Relaxed point defects in Y3Ga5O12 (Ia-3d)

Each is one defect in a periodic cell, named by the atoms that it adds and removes. Nearby atoms may have rearranged, and its site needn't be the most stable one. Unless it was free, the lattice is the bulk crystal's, which may come from another functional.

One interstitial Ag atom (AgGa20O48Y12, charge +3), loosely relaxed in r2SCAN:
81
Lattice="6.1412 6.1412 -6.1412 6.1412 6.1412 6.1412 6.1412 -6.1412 -6.1412" pbc="T T T"
O 11.749 0.231 -10.264
Ga 10.618 -0.935 -8.885
O 13.308 2.424 -8.908
Ag 11.495 1.456 -8.679
O 9.712 0.709 -8.306
Ga 12.349 3.569 -7.692
O 8.645 3.388 -7.438
O 7.939 -0.315 -6.822
O 11.528 2.102 -6.726
O 13.052 4.455 -6.351
O 6.734 -4.289 -6.348
Ga 9.221 -1.467 -6.161
Ga 9.255 4.606 -6.16
Y 15.363 4.624 -6.16
Y 9.172 1.546 -6.094
Ga 18.391 6.125 -6.147
O 6.857 1.89 -5.836
O 10.504 -0.294 -5.509
O 7.971 5.793 -5.488
O 14.107 6.601 -5.413
O 14.567 2.635 -4.967
O 8.579 -2.701 -4.946
O 9.918 3.41 -4.915
Y 6.205 -2.762 -4.698
Ga 6.157 3.071 -4.619
Y 12.262 3.091 -4.6
O 6.486 -0.561 -4.353
O 12.584 0.711 -4.353
O 11.925 5.503 -4.288
O 15.488 4.763 -3.912
O 8.905 1.217 -3.77
O 9.475 7.381 -3.739
O 4.905 2.482 -3.391
O 7.427 3.679 -3.428
O 13.612 8.537 -3.374
Ga 15.206 2.981 -3.161
Ga 7.683 0.043 -3.089
Y 10.739 -0.006 -3.074
Y 4.596 0.157 -3.124
Ga 9.266 3.039 -3.069
Y 7.732 5.949 -3.13
Y 13.791 6.145 -3.109
Ga 10.737 6.183 -3.063
O 4.926 -2.141 -2.795
O 11.061 2.329 -2.739
O 13.438 3.713 -2.73
O 8.799 -1.279 -2.434
O 9.591 4.893 -2.405
O 2.687 1.28 -2.321
O 11.938 6.912 -1.881
O 6.484 0.672 -1.838
O 5.993 5.25 -1.741
Y 6.31 2.96 -1.491
Ga 12.236 3.032 -1.52
Y 12.303 9.241 -1.533
O 3.793 3.699 -1.429
O 9.857 8.902 -1.275
O 8.616 2.728 -1.213
O 4.312 -0.3 -0.673
O 10.431 0.337 -0.68
O 7.963 6.456 -0.733
O 11.583 4.363 -0.407
Y 9.262 4.642 -0.052
Ga 12.263 6.229 -0.064
Ga 9.179 7.678 -0.077
Y 3.024 1.529 0.013
Ga 6.129 0.096 0.062
Ga 9.271 1.564 0.075
Ga 6.241 5.971 0.082
O 5.388 1.893 0.349
O 11.599 10.433 0.321
O 6.957 4.209 0.413
O 10.457 6.549 0.635
O 9.98 2.77 1.316
Ga 6.189 3.024 1.572
O 8.867 5.078 2.315
O 4.958 3.765 2.724
Ga 3.158 3.08 3.021
Ga 9.151 3.344 2.991
Ga 7.637 6.222 3.058
O 6.488 5.486 4.286

One interstitial Ag atom (AgGa20O48Y12, charge -1), loosely relaxed in r2SCAN:
81
Lattice="6.1412 6.1412 -6.1412 6.1412 6.1412 6.1412 6.1412 -6.1412 -6.1412" pbc="T T T"
O 11.913 0.239 -10.378
Ag 10.772 1.82 -9.463
Ga 10.779 -0.605 -9.077
O 13.547 2.352 -8.969
O 9.598 0.315 -8.02
Ga 12.374 3.1 -7.699
O 8.384 3.49 -7.25
O 7.815 -0.361 -6.702
O 11.658 1.86 -6.495
O 6.771 -4.249 -6.379
O 13.031 4.295 -6.412
Ga 9.244 -1.428 -6.277
Y 15.327 4.606 -6.165
Y 9.196 1.516 -6.141
Ga 9.218 4.652 -6.091
Ga 12.303 6.133 -6.13
O 6.807 1.903 -5.859
O 7.991 5.877 -5.473
O 14.147 6.538 -5.454
O 10.482 -0.333 -5.433
O 8.612 -2.635 -4.965
O 14.602 2.644 -4.918
O 9.934 3.412 -4.93
Y 6.333 -2.633 -4.683
Ga 6.139 3.099 -4.642
Y 12.281 3.064 -4.605
O 6.486 -0.408 -4.391
O 12.611 0.692 -4.301
O 11.975 5.446 -4.3
O 15.607 4.741 -3.9
O 8.885 1.236 -3.79
O 9.582 7.393 -3.804
O 7.403 3.761 -3.497
O 4.934 2.425 -3.409
O 13.46 8.52 -3.359
Ga 7.664 0.045 -3.065
Y 10.731 -0.002 -3.092
Y 4.634 0.089 -3.07
Ga 9.209 3.074 -3.12
Y 7.695 6.152 -3.098
Ga 10.76 6.156 -3.117
Y 13.845 6.107 -3.011
O 5.474 -1.878 -2.716
O 11.039 2.375 -2.725
O 13.488 3.725 -2.707
O 8.834 -1.223 -2.426
O 9.558 4.925 -2.439
O 2.711 1.248 -2.333
O 11.916 6.898 -1.897
O 6.508 0.724 -1.806
O 5.996 5.264 -1.771
Y 6.222 3.013 -1.515
Ga 12.232 3.071 -1.504
Y 12.214 9.237 -1.529
O 8.481 2.72 -1.335
O 3.774 3.451 -1.3
O 9.844 8.885 -1.26
O 10.425 0.291 -0.736
O 7.959 6.488 -0.737
O 4.307 -0.299 -0.64
O 11.605 4.449 -0.454
Ga 9.235 1.552 -0.095
Y 9.251 4.62 -0.081
Ga 12.205 6.276 -0.057
Ga 12.258 0.003 0.001
Y 3.072 1.59 0.006
Ga 6.165 6.132 0.009
Ga 9.161 7.679 -0.045
O 5.448 1.856 0.343
O 11.551 10.419 0.282
O 6.898 4.282 0.408
O 10.397 6.521 0.662
O 10.105 2.846 0.813
Ga 6.125 3.07 1.547
O 8.894 4.984 2.41
O 4.901 3.787 2.734
Ga 3.082 3.082 3.029
Ga 9.149 9.139 3.035
Ga 7.662 6.188 3.076
Ga 8.999 3.267 3.212
O 6.47 5.5 4.293

One interstitial Ag atom (AgGa20O48Y12, atomic moments summing to 0.8 μB), loosely relaxed in r2SCAN:
81
Lattice="6.1412 6.1412 -6.1412 6.1412 6.1412 6.1412 6.1412 -6.1412 -6.1412" pbc="T T T"
O 11.935 0.114 -10.371
Ag 10.809 1.732 -9.499
Ga 10.745 -0.651 -9.022
O 13.525 2.412 -8.965
O 9.568 0.511 -8.125
Ga 12.335 3.124 -7.708
O 8.54 3.437 -7.374
O 7.85 -0.402 -6.717
O 11.643 1.865 -6.516
O 13.007 4.32 -6.47
O 6.757 -4.25 -6.355
Ga 9.252 -1.466 -6.208
Y 15.338 4.611 -6.175
Y 9.208 1.514 -6.135
Ga 9.247 4.635 -6.149
Ga 6.13 6.118 -6.13
Ga 12.299 6.148 -6.13
O 6.85 1.889 -5.85
O 8.015 5.846 -5.507
O 14.131 6.521 -5.452
O 10.48 -0.327 -5.439
O 8.623 -2.671 -4.943
O 14.601 2.661 -4.929
O 9.924 3.417 -4.941
Y 6.36 -2.669 -4.681
Ga 6.151 3.095 -4.642
Y 12.268 3.077 -4.625
O 6.497 -0.483 -4.325
O 12.597 0.719 -4.299
O 11.953 5.446 -4.315
O 15.586 4.751 -3.888
O 8.903 1.245 -3.779
O 9.567 7.388 -3.793
O 7.401 3.742 -3.465
O 4.926 2.437 -3.413
O 13.533 8.53 -3.389
Y 10.742 0.007 -3.077
Y 4.631 0.111 -3.071
Ga 15.279 3.008 -3.11
Ga 9.223 3.082 -3.117
Y 7.7 6.139 -3.094
Ga 10.756 6.156 -3.112
Ga 7.702 0.068 -3.05
Y 13.829 6.099 -3.032
O 5.098 -2.075 -2.754
O 11.042 2.383 -2.73
O 13.474 3.723 -2.711
O 8.863 -1.215 -2.42
O 9.562 4.924 -2.433
O 2.711 1.274 -2.324
O 11.936 6.877 -1.89
O 6.508 0.716 -1.817
O 5.981 5.287 -1.742
Y 6.235 3.022 -1.509
Ga 12.236 3.064 -1.508
Y 12.26 9.22 -1.545
O 8.524 2.742 -1.298
O 3.789 3.505 -1.315
O 9.866 8.882 -1.263
O 4.321 -0.288 -0.676
O 10.435 0.344 -0.682
O 7.976 6.503 -0.727
O 11.569 4.39 -0.404
Y 9.223 4.661 -0.093
Y 3.083 1.571 0.006
Ga 9.205 1.57 -0.039
Ga 6.17 6.145 0.02
Ga 12.238 6.243 -0.04
Ga 9.19 7.692 -0.038
O 5.451 1.86 0.345
O 11.567 10.388 0.252
O 6.899 4.292 0.403
O 10.442 6.538 0.66
O 9.844 2.893 1.074
Ga 6.153 3.069 1.543
O 8.867 5.074 2.36
O 4.928 3.768 2.736
Ga 3.103 3.074 3.049
Ga 9.065 3.352 3.044
Ga 7.644 6.236 3.087
O 6.482 5.494 4.301

One interstitial Ag atom (AgGa20O48Y12, charge +2, atomic moments summing to 0.9 μB), loosely relaxed in r2SCAN:
81
Lattice="6.1412 6.1412 -6.1412 6.1412 6.1412 6.1412 6.1412 -6.1412 -6.1412" pbc="T T T"
O 11.812 -0.032 -10.318
Ag 11.186 1.654 -9.417
O 13.442 2.399 -8.99
Ga 10.604 -0.81 -8.825
O 9.6 0.746 -8.309
Ga 12.378 3.145 -7.632
O 8.612 3.395 -7.428
O 7.925 -0.344 -6.759
O 11.657 1.869 -6.504
O 13.003 4.364 -6.458
O 6.724 -4.275 -6.308
Ga 9.263 -1.454 -6.159
Ga 9.241 4.612 -6.163
Y 15.338 4.613 -6.158
Y 9.224 1.537 -6.115
O 6.869 1.896 -5.83
O 7.986 5.808 -5.492
O 10.493 -0.304 -5.443
O 14.103 6.544 -5.443
O 8.637 -2.698 -4.964
O 14.584 2.656 -4.947
O 9.908 3.42 -4.928
Y 6.398 -2.619 -4.719
Ga 6.144 3.083 -4.617
Y 12.254 3.087 -4.592
O 6.483 -0.5 -4.29
O 12.608 0.718 -4.28
O 11.927 5.473 -4.316
O 15.514 4.779 -3.889
O 8.909 1.24 -3.759
O 9.522 7.374 -3.768
O 4.903 2.438 -3.395
O 7.401 3.712 -3.423
O 13.579 8.54 -3.405
Y 10.753 -0.004 -3.07
Y 4.622 0.156 -3.07
Ga 15.237 3.007 -3.147
Ga 9.239 3.065 -3.084
Y 7.695 6.048 -3.075
Y 13.791 6.125 -3.089
Ga 10.741 6.157 -3.086
Ga 7.71 0.072 -3.03
O 4.937 -2.349 -2.735
O 11.042 2.36 -2.718
O 13.455 3.716 -2.691
O 8.849 -1.249 -2.434
O 9.57 4.904 -2.406
O 2.705 1.303 -2.291
O 11.936 6.889 -1.886
O 6.498 0.718 -1.814
O 5.987 5.345 -1.712
Y 6.277 3.033 -1.488
Ga 12.228 3.036 -1.498
Y 12.281 9.216 -1.541
O 3.839 3.732 -1.43
O 9.855 8.885 -1.264
O 8.577 2.75 -1.224
O 4.308 -0.31 -0.705
O 10.429 0.343 -0.661
O 8.011 6.481 -0.714
O 11.587 4.388 -0.39
Y 9.242 4.658 -0.05
Ga 12.265 6.264 -0.051
Ga 6.134 0.037 0.017
Y 3.049 1.517 0.03
Ga 9.222 1.56 0.028
Ga 6.209 6.153 0.05
Ga 9.213 7.684 -0.033
Ga 12.245 12.229 0.012
O 5.401 1.887 0.333
O 11.569 10.368 0.264
O 6.926 4.287 0.419
O 10.475 6.544 0.671
O 9.893 2.8 1.266
Ga 6.158 3.066 1.543
O 8.901 5.097 2.365
O 4.943 3.754 2.74
Ga 3.132 3.061 3.049
Ga 9.075 3.357 3.005
Ga 7.653 6.237 3.105
O 6.497 5.477 4.313

One interstitial Na atom (Ga20NaO48Y12, charge +1), relaxed in r2SCAN:
81
Lattice="6.1412 6.1412 -6.1412 6.1412 6.1412 6.1412 6.1412 -6.1412 -6.1412" pbc="T T T"
O 11.916 0.586 -10.449
Ga 10.673 -0.319 -9.386
O 13.514 2.489 -8.856
O 9.543 1.096 -8.646
Na 11.566 1.546 -8.509
Ga 12.46 3.4 -7.61
O 8.584 3.376 -7.395
O 7.968 -0.325 -6.826
O 11.717 1.985 -6.482
O 6.817 -4.294 -6.448
O 13.065 4.457 -6.34
Ga 9.231 -1.516 -6.189
Ga 9.252 4.6 -6.167
Y 15.365 4.613 -6.158
Ga 12.309 0.029 -6.131
Y 9.182 1.541 -6.122
O 6.837 1.847 -5.814
O 10.458 -0.291 -5.519
O 8.001 5.787 -5.49
O 14.145 6.565 -5.408
O 8.555 -2.703 -4.937
O 14.614 2.66 -4.939
O 9.889 3.406 -4.907
Y 6.195 -2.96 -4.654
Ga 6.136 3.045 -4.609
Y 12.269 3.088 -4.571
O 6.471 -0.653 -4.303
O 12.609 0.668 -4.294
O 11.922 5.496 -4.289
O 15.546 4.767 -3.858
O 8.877 1.233 -3.773
O 9.514 7.377 -3.756
O 4.897 2.378 -3.416
O 7.366 3.736 -3.408
O 13.501 8.555 -3.403
Ga 9.222 -3.055 -3.089
Y 4.596 0.013 -3.069
Ga 7.673 0.036 -3.073
Y 10.743 0.002 -3.072
Ga 9.22 3.059 -3.064
Y 7.717 6.044 -3.132
Y 13.775 6.135 -3.065
Ga 10.734 6.17 -3.062
O 4.965 -2.388 -2.703
O 11.043 2.363 -2.724
O 13.492 3.727 -2.716
O 8.844 -1.218 -2.388
O 2.713 1.196 -2.369
O 9.565 4.901 -2.398
O 5.77 5.475 -1.896
O 6.48 0.704 -1.834
O 11.927 6.86 -1.839
Y 6.135 3.07 -1.534
Ga 12.265 3.051 -1.529
Y 12.276 9.222 -1.537
O 3.747 3.417 -1.277
O 8.542 2.738 -1.226
O 9.892 8.89 -1.242
O 4.341 -0.332 -0.682
O 10.447 0.334 -0.688
O 7.971 6.46 -0.748
O 11.601 4.321 -0.36
Y 3.068 1.541 -0.005
Ga 9.249 1.558 0.013
Y 9.217 4.611 -0.013
Ga 12.268 6.164 -0.016
Ga 9.193 7.665 -0.043
Ga 6.162 0.103 0.053
O 5.434 1.888 0.349
O 6.825 4.321 0.319
O 11.593 10.438 0.358
O 10.431 6.486 0.665
O 9.954 2.762 1.237
Ga 6.146 3.112 1.537
O 8.887 4.903 2.38
O 4.905 3.784 2.726
Ga 9.195 3.058 3.039
Ga 9.151 9.121 3.044
Ga 7.668 6.11 3.061
O 6.478 5.439 4.3
Ga 6.152 6.136 6.125

One interstitial C atom (CGa20O48Y12, charge +2), loosely relaxed in r2SCAN:
81
Lattice="6.1412 6.1412 -6.1412 6.1412 6.1412 6.1412 6.1412 -6.1412 -6.1412" pbc="T T T"
Ga 12.234 -0.009 -12.217
O 11.958 0.711 -10.424
Ga 9.343 2.977 -9.292
Ga 10.751 0.051 -9.212
O 13.53 2.355 -8.862
O 9.573 1.271 -8.451
Ga 12.323 3.017 -7.643
O 8.464 3.739 -7.549
O 8.006 -0.299 -6.821
O 6.854 -4.321 -6.502
O 12.918 4.362 -6.521
O 11.711 1.8 -6.346
Ga 9.204 -1.535 -6.17
Y 15.321 4.648 -6.177
Y 9.24 1.521 -6.107
Ga 9.231 4.678 -6.127
O 6.85 1.862 -5.809
O 10.47 -0.346 -5.47
O 14.08 6.524 -5.477
O 7.967 5.817 -5.424
O 14.727 2.833 -4.952
O 9.868 3.426 -4.973
O 8.516 -2.681 -4.893
Y 6.164 -3.073 -4.619
Ga 6.095 3.041 -4.584
Y 12.253 3.268 -4.596
O 11.895 5.542 -4.352
O 6.476 -0.675 -4.317
O 8.891 1.22 -3.785
O 15.666 5.034 -3.777
C 13.391 1.291 -3.656
O 9.53 7.38 -3.744
O 4.799 2.358 -3.393
O 7.339 3.714 -3.404
O 13.528 8.61 -3.38
Y 4.667 0.007 -3.189
Ga 9.19 -3.06 -3.064
Ga 7.682 0.007 -3.091
Ga 9.194 3.055 -3.089
Ga 15.343 3.264 -3.127
Y 7.669 6.12 -3.061
Ga 10.725 6.15 -3.067
Y 13.793 6.226 -3.097
Y 10.723 -0.039 -3.036
O 11.053 2.372 -2.775
O 4.968 -2.445 -2.71
O 13.507 3.891 -2.723
O 8.869 -1.214 -2.39
O 9.543 4.895 -2.422
O 6.47 0.71 -1.89
O 5.768 5.424 -1.866
O 11.934 6.824 -1.853
Ga 12.302 3.052 -1.564
Y 6.13 3.042 -1.541
Y 12.131 9.136 -1.486
O 8.525 2.729 -1.26
O 3.639 3.324 -1.265
O 9.862 8.878 -1.247
O 4.18 -0.204 -0.826
O 10.43 0.338 -0.693
O 7.981 6.46 -0.66
O 11.617 4.293 -0.359
Ga 6.114 0.056 -0.06
Y 9.247 4.588 -0.051
Ga 6.141 6.065 -0.068
Ga 9.196 1.531 -0.042
Ga 12.305 6.126 -0.033
Ga 9.2 7.69 -0.002
Y 3.055 1.573 0.161
O 5.424 1.858 0.331
O 6.827 4.26 0.293
O 11.522 10.419 0.408
O 10.464 6.506 0.643
O 9.96 2.666 1.181
Ga 6.137 3.069 1.529
O 6.758 6.286 2.026
O 9.072 4.806 2.295
O 4.891 3.741 2.715
O 8.244 7.246 3.318
Ga 7.845 5.245 3.526
O 6.309 5.352 4.421

One interstitial C atom (CGa20O48Y12, charge +4), loosely relaxed in r2SCAN:
81
Lattice="6.1412 6.1412 -6.1412 6.1412 6.1412 6.1412 6.1412 -6.1412 -6.1412" pbc="T T T"
Ga 12.261 0.022 -12.228
O 11.918 0.734 -10.442
Ga 10.712 0.043 -9.26
Ga 9.285 -2.846 -9.059
O 13.525 2.387 -8.84
O 9.529 1.242 -8.509
Ga 12.301 3.08 -7.667
O 8.426 3.567 -7.439
O 8.018 -0.348 -6.853
O 6.918 -4.326 -6.511
O 12.978 4.347 -6.458
O 11.616 1.856 -6.433
Ga 12.214 -0.034 -6.297
Y 15.421 4.679 -6.17
Ga 9.223 -1.509 -6.078
Y 9.185 1.529 -6.141
Ga 9.114 4.633 -6.056
O 6.812 1.828 -5.805
O 10.491 -0.3 -5.429
O 14.198 6.514 -5.413
O 7.94 5.812 -5.32
O 14.408 2.277 -4.903
O 9.832 3.424 -4.938
O 8.517 -2.669 -4.843
Y 6.161 -3.063 -4.61
Ga 6.105 3.051 -4.599
Y 12.044 3.297 -4.643
O 11.846 5.53 -4.393
O 6.508 -0.677 -4.324
O 12.896 0.732 -4.277
O 8.889 1.222 -3.763
O 15.655 4.927 -3.809
O 9.52 7.391 -3.657
O 4.786 2.399 -3.411
O 7.332 3.69 -3.384
O 13.515 8.538 -3.409
Y 4.677 -0.002 -3.248
Ga 7.694 0.003 -3.07
Y 10.794 -0.013 -3.054
Y 7.628 6.095 -3.06
Y 13.784 6.204 -3.072
Ga 9.182 -3.023 -3.029
Ga 9.172 3.026 -3.043
Ga 10.71 6.129 -3.047
O 11.072 2.36 -2.776
O 13.519 3.731 -2.838
O 4.924 -2.38 -2.714
O 9.54 4.865 -2.403
O 8.906 -1.185 -2.349
O 5.702 5.398 -1.901
O 6.414 0.624 -1.842
O 11.928 6.81 -1.849
Ga 12.32 3.029 -1.56
Y 6.129 3.037 -1.526
Y 12.217 9.157 -1.522
O 3.582 -0.194 -1.161
O 8.489 2.691 -1.225
O 9.849 8.928 -1.165
O 3.697 3.331 -1.137
O 10.459 0.342 -0.697
O 7.93 6.391 -0.745
O 11.637 4.27 -0.375
Ga 9.247 7.532 -0.24
Ga 6.337 0.095 0.012
Ga 9.266 1.553 -0.015
Y 9.191 4.548 -0.02
Ga 12.315 6.095 -0.038
Y 3.075 1.569 0.264
O 5.449 1.784 0.349
O 6.758 4.306 0.315
O 11.572 10.443 0.369
O 10.436 6.444 0.608
O 9.956 2.727 1.202
Ga 6.13 3.077 1.544
C 7.824 7.504 2.095
O 8.921 4.855 2.362
O 4.895 3.743 2.751
Ga 9.273 3.001 2.999
O 8.487 7.374 3.17
Ga 8.151 5.438 3.899
O 6.436 5.453 4.37

One interstitial C atom (CGa20O48Y12), loosely relaxed in r2SCAN:
81
Lattice="6.1412 6.1412 -6.1412 6.1412 6.1412 6.1412 6.1412 -6.1412 -6.1412" pbc="T T T"
O 11.952 0.673 -10.456
Ga 10.736 -0.031 -9.269
Ga 9.288 2.995 -9.217
O 13.545 2.38 -8.883
O 9.57 1.195 -8.528
Ga 12.333 3.063 -7.675
O 8.544 3.397 -7.385
O 7.99 -0.32 -6.822
O 6.82 -4.304 -6.496
O 11.59 1.899 -6.46
O 12.974 4.345 -6.493
Ga 9.204 4.61 -6.165
Ga 9.219 -1.523 -6.138
Ga 6.143 0.003 -6.139
Y 9.232 1.531 -6.114
Y 15.342 4.583 -6.116
Ga 6.146 6.139 -6.141
O 6.828 1.843 -5.796
O 7.988 5.81 -5.482
O 14.119 6.484 -5.46
O 10.458 -0.332 -5.436
O 8.536 -2.725 -4.916
O 14.624 2.69 -4.93
O 9.844 3.435 -4.892
Y 6.153 -3.071 -4.618
Ga 6.114 3.059 -4.607
Y 12.124 3.338 -4.635
O 6.487 -0.687 -4.308
O 11.926 5.565 -4.301
O 12.374 1.308 -3.877
O 8.851 1.229 -3.76
O 15.659 4.887 -3.771
O 9.552 7.388 -3.774
O 4.875 2.379 -3.422
O 7.341 3.759 -3.414
O 13.524 8.526 -3.409
Y 4.644 -0.008 -3.084
Ga 7.665 -0.002 -3.08
Ga 15.291 3.026 -3.084
Y 7.694 6.144 -3.105
Y 13.817 6.154 -3.054
Y 10.658 0.019 -2.953
Ga 9.144 3.085 -3.041
Ga 10.724 6.182 -3.039
O 13.454 3.777 -2.757
O 4.978 -2.434 -2.736
O 10.865 2.452 -2.555
O 8.852 -1.229 -2.374
O 9.545 4.92 -2.408
O 2.759 1.168 -2.35
O 6.48 0.702 -1.854
O 5.79 5.45 -1.882
O 11.944 6.836 -1.829
Y 6.113 3.068 -1.544
Ga 12.247 3.067 -1.539
Y 12.285 9.2 -1.531
O 3.711 3.416 -1.253
O 8.455 2.72 -1.218
O 9.909 8.89 -1.236
O 8.065 6.465 -0.827
O 4.32 -0.356 -0.685
O 10.429 0.296 -0.669
O 11.614 4.32 -0.323
Ga 6.154 6.132 -0.137
Ga 6.149 0.054 -0.02
Y 3.073 1.542 -0.014
Ga 9.203 1.528 -0.029
Y 9.219 4.59 -0.011
Ga 9.216 7.666 -0.033
O 5.432 1.856 0.325
O 6.848 4.234 0.284
O 11.593 10.44 0.344
O 10.436 6.482 0.685
O 9.94 2.676 1.198
Ga 6.154 3.072 1.527
C 6.856 6.556 1.643
O 9.062 4.777 2.411
O 4.922 3.768 2.73
Ga 3.084 3.073 3.06
Ga 7.843 5.903 3.182
O 6.48 5.423 4.317

One interstitial C atom (CGa20O48Y12, charge -2), loosely relaxed in r2SCAN:
81
Lattice="6.1412 6.1412 -6.1412 6.1412 6.1412 6.1412 6.1412 -6.1412 -6.1412" pbc="T T T"
C 11.822 0.83 -10.579
Ga 10.798 -0.038 -9.212
O 13.651 2.441 -8.82
O 9.556 1.173 -8.482
Ga 12.31 3.055 -7.721
O 8.598 3.402 -7.368
O 7.99 -0.408 -6.806
O 7.019 -4.238 -6.57
O 11.634 1.839 -6.504
O 12.988 4.276 -6.505
Ga 9.308 -1.538 -6.167
Y 9.211 1.524 -6.158
Ga 9.307 4.592 -6.16
Ga 6.132 -0.034 -6.131
Y 15.412 4.608 -6.148
Ga 6.184 6.133 -6.143
Ga 12.374 6.134 -6.135
O 6.858 1.802 -5.807
O 10.465 -0.296 -5.473
O 8.098 5.782 -5.482
O 14.199 6.383 -5.448
O 8.686 -2.734 -4.916
O 14.706 2.72 -4.921
O 9.956 3.38 -4.927
Y 6.398 -3.013 -4.613
Ga 6.161 3.035 -4.607
Y 12.322 3.062 -4.618
O 6.534 -0.655 -4.297
O 12.668 0.697 -4.294
O 11.964 5.432 -4.304
O 8.921 1.223 -3.79
O 9.595 7.362 -3.772
O 15.692 4.859 -3.705
O 4.957 2.353 -3.395
O 7.392 3.74 -3.441
Y 7.604 6.211 -3.158
Y 4.648 -0.017 -3.072
Ga 7.745 0.013 -3.066
Y 10.797 -0.021 -3.078
Ga 3.107 3.057 -3.062
Ga 9.243 3.062 -3.087
Ga 10.748 6.102 -3.082
O 13.417 8.341 -3.133
Ga 15.353 9.148 -3.079
Y 13.839 6.092 -3.036
O 4.937 -2.434 -2.811
O 11.097 2.391 -2.758
O 13.522 3.741 -2.745
O 8.931 -1.257 -2.445
O 2.801 1.249 -2.378
O 9.52 4.906 -2.426
O 6.546 0.667 -1.842
O 5.832 5.395 -1.813
O 11.898 6.706 -1.786
Y 6.213 3.066 -1.522
Ga 12.292 3.07 -1.529
Y 12.264 9.188 -1.509
O 8.62 2.685 -1.295
O 3.831 3.389 -1.23
O 9.958 8.855 -1.243
O 10.422 0.273 -0.832
O 4.391 -0.343 -0.703
O 7.998 6.505 -0.71
O 11.546 4.247 -0.29
Y 3.15 1.522 0
Y 9.156 4.618 -0.035
Ga 6.157 6.151 -0.015
Ga 9.24 7.674 -0.017
Ga 9.315 1.53 0.066
O 6.791 4.363 0.314
O 11.593 10.365 0.331
O 5.617 1.832 0.364
O 10.448 6.476 0.705
O 8.711 2.894 1.209
O 10.835 1.811 1.271
Ga 6.472 3.012 1.552
O 8.932 4.971 2.486
O 5.056 3.741 2.689
Ga 3.213 3.062 3.049
Ga 7.716 6.18 3.11
O 6.528 5.462 4.326

One interstitial C atom (CGa20O48Y12, charge -1, atomic moments summing to 0.6 μB), loosely relaxed in r2SCAN:
81
Lattice="6.1412 6.1412 -6.1412 6.1412 6.1412 6.1412 6.1412 -6.1412 -6.1412" pbc="T T T"
O 11.953 0.672 -10.454
Ga 10.747 -0.032 -9.253
Ga 9.284 2.996 -9.219
O 13.54 2.384 -8.886
O 9.573 1.198 -8.534
Ga 12.329 3.064 -7.674
O 8.553 3.381 -7.379
O 7.974 -0.313 -6.836
O 6.827 -4.295 -6.489
O 11.574 1.903 -6.476
O 12.981 4.348 -6.503
Ga 9.185 -1.533 -6.156
Ga 9.201 4.606 -6.167
Y 9.249 1.527 -6.106
Y 15.356 4.593 -6.136
O 6.822 1.843 -5.793
O 10.411 -0.35 -5.469
O 7.993 5.809 -5.47
O 14.131 6.491 -5.472
O 8.526 -2.734 -4.919
O 14.63 2.748 -4.924
O 9.85 3.441 -4.892
Y 6.155 -3.068 -4.618
Ga 6.107 3.055 -4.603
Y 12.15 3.31 -4.63
O 6.494 -0.676 -4.302
O 11.935 5.568 -4.301
O 12.301 1.367 -3.852
O 8.871 1.231 -3.768
O 15.67 4.896 -3.763
O 9.548 7.389 -3.776
O 4.872 2.373 -3.419
O 7.337 3.758 -3.417
O 13.526 8.524 -3.407
Y 4.637 -0.011 -3.082
Ga 7.692 -0.001 -3.079
Ga 15.284 3.025 -3.082
Y 7.69 6.146 -3.096
Y 13.82 6.156 -3.057
Y 10.765 0.007 -3.035
Ga 9.148 3.084 -3.045
Ga 10.725 6.184 -3.043
O 4.978 -2.432 -2.742
O 13.47 3.807 -2.732
O 10.84 2.502 -2.49
O 8.871 -1.233 -2.384
O 9.538 4.93 -2.415
O 2.759 1.164 -2.347
O 6.486 0.695 -1.859
O 5.792 5.445 -1.863
O 11.94 6.84 -1.831
Y 6.119 3.059 -1.545
Ga 12.257 3.078 -1.536
Y 12.286 9.205 -1.526
O 3.707 3.406 -1.255
O 8.441 2.714 -1.231
O 9.892 8.87 -1.218
O 8.062 6.462 -0.86
O 4.322 -0.361 -0.685
O 10.449 0.295 -0.684
O 11.619 4.331 -0.308
Ga 9.223 1.529 -0.062
Ga 6.163 6.115 -0.092
Ga 0.008 -0.001 -0.002
Ga 6.157 0.051 -0.021
Y 3.072 1.536 -0.017
Y 9.211 4.592 -0.011
Ga 12.277 6.151 0.004
Ga 9.158 7.66 0.007
O 5.43 1.851 0.326
O 6.873 4.195 0.256
O 11.583 10.434 0.356
O 10.424 6.488 0.691
O 9.94 2.674 1.187
Ga 6.164 3.076 1.523
C 6.801 6.527 1.664
O 9.062 4.775 2.413
O 4.926 3.735 2.736
Ga 3.083 3.075 3.071
Ga 7.804 5.921 3.131
O 6.517 5.395 4.365
